Relaxed point defects in IrMg3O6 (R3)

Each is one defect in a periodic cell, named by the atoms that it adds and removes. Nearby atoms may have rearranged, and its site needn't be the most stable one. Unless it was free, the lattice is the bulk crystal's, which may come from another functional.

One O vacancy (Ir8Mg24O47, net moment 0.7 μB), relaxed in r2SCAN:
79
Lattice="-5.1225 8.8677 -0.006 5.1266 8.8701 0 5.1184 -2.952 -9.1858" pbc="T T T"
Mg 5.001 9.079 -8.886
Mg 5.11 0.016 -8.795
Mg 2.544 4.413 -8.818
Mg 7.676 4.459 -8.777
O 3.158 -0.063 -8.004
O 6.034 1.638 -7.987
O 3.509 2.822 -7.977
O 0.655 4.446 -8.011
O 5.766 4.446 -7.998
O 3.436 6.055 -8.019
O 8.528 6.115 -7.954
O 0.915 7.272 -7.998
O 3.237 8.858 -7.991
O 6.016 10.535 -8.005
O 3.491 11.693 -7.994
Ir 2.537 1.457 -7.002
Ir -0.014 5.915 -6.994
Ir 2.55 10.36 -6.985
Ir 4.979 5.78 -6.924
Mg 2.51 7.41 -6.602
Mg 5.12 11.824 -6.567
Mg 5.104 2.878 -6.549
Mg 7.74 7.34 -6.397
O 4.05 1.389 -5.764
O 1.839 2.79 -5.77
O 1.522 5.863 -5.792
O 4.356 7.225 -5.821
O 6.835 9.007 -5.81
O 1.772 9.067 -5.757
O 4.069 10.317 -5.764
O 1.818 11.678 -5.76
O 4.326 13.49 -5.77
O 6.589 5.864 -5.73
O -0.684 7.236 -5.727
O 4.432 4.544 -5.568
Mg 2.53 4.43 -4.82
Mg 0.014 8.87 -4.814
Mg 5.099 8.856 -4.849
Mg 2.557 13.301 -4.84
Mg 2.565 1.459 -4.224
Mg 0.004 5.918 -4.204
Mg 2.577 10.363 -4.207
Mg 5.181 5.911 -4.134
O 0.699 1.485 -3.422
O 3.513 3.1 -3.405
O 0.967 4.324 -3.408
O -1.879 5.907 -3.406
O 3.257 5.941 -3.395
O 0.933 7.552 -3.383
O 6.052 7.566 -3.406
O -1.602 8.742 -3.399
O 3.507 8.75 -3.39
O 0.703 10.336 -3.374
O 3.501 11.979 -3.387
O 0.985 13.142 -3.36
Ir 0.034 2.965 -2.412
Ir -2.55 7.392 -2.403
Ir 2.561 7.417 -2.385
Ir 0.012 11.821 -2.395
Mg 2.56 4.469 -1.976
Mg -0.011 8.878 -1.95
Mg 5.154 8.866 -1.999
Mg 2.573 13.289 -1.944
O 1.543 2.943 -1.184
O -0.716 4.27 -1.167
O 1.781 6.125 -1.154
O -1.043 7.349 -1.173
O 4.069 7.403 -1.155
O -3.276 8.719 -1.187
O 4.417 10.525 -1.182
O -0.726 13.21 -1.216
O 1.774 14.967 -1.181
O 1.818 8.749 -1.13
O -0.752 10.553 -1.099
O 1.499 11.779 -1.095
Mg -2.575 10.347 -0.254
Mg 2.7 10.358 -0.342
Mg 0.001 14.836 -0.263
Mg -0.004 5.903 -0.25
